Relaxed structures from a DFT study of the gas-phase reaction MoCl5 + cyclo[OSiH2OSiH2OSiH2OSiH2] → Mo(OSiH2OSiH2OSiH2OSiH2Cl)Cl4; second reactant: a molecular model of a siloxane ring of four Si, surface modeled: silica

They can include metastable forms and fragments. Learned potentials proposed many of the starting structures.

A free molecule (5 Cl, 8 H, 1 Mo, 4 O and 4 Si atoms, doublet), relaxed in ωB97X-D3(BJ):
22
pbc="F F F"
Mo 2.198 0.875 0.354
Cl 4.098 1.401 1.383
Cl 1.162 2.658 1.423
Cl 1.823 1.944 -1.58
Cl 3.306 -0.763 -0.822
O 1.174 -0.262 1.251
Si -0.089 -0.314 2.379
H 0.38 0.46 3.541
H -0.27 -1.751 2.652
O -1.425 0.296 1.727
Si -2.15 1.411 0.759
H -2.007 2.759 1.336
H -3.567 0.998 0.65
O -1.449 1.377 -0.712
Si -1.223 0.278 -1.9
H -2.48 -0.468 -2.134
H -0.765 0.981 -3.111
O -0.065 -0.766 -1.39
Si 0.391 -2.332 -1.428
H 1.273 -2.599 -2.576
H 0.98 -2.698 -0.129
Cl -1.294 -3.486 -1.673

The reactants' complex (5 Cl, 8 H, 1 Mo, 4 O and 4 Si atoms, doublet), relaxed in ωB97X-D3(BJ):
22
pbc="F F F"
Mo -1.674 0.969 -1.99
Cl -2.906 2.419 -0.779
Cl -2.36 1.488 -4.028
Cl 0.037 2.505 -2.074
Cl -0.205 -0.663 -2.509
Cl -3.357 -0.589 -1.723
O -0.045 -1.539 1.654
Si 1.461 -2.143 1.388
H 2.179 -2.092 2.68
H 1.356 -3.519 0.858
O 2.221 -1.232 0.268
Si 2.593 0.345 0.033
H 2.578 0.613 -1.417
H 3.905 0.642 0.645
O 1.485 1.277 0.802
Si -0.099 1.485 1.061
H -0.439 1.118 2.451
H -0.514 2.854 0.747
O -0.97 0.391 0.099
Si -1.316 -1.158 0.702
H -1.402 -2.126 -0.395
H -2.528 -1.047 1.529
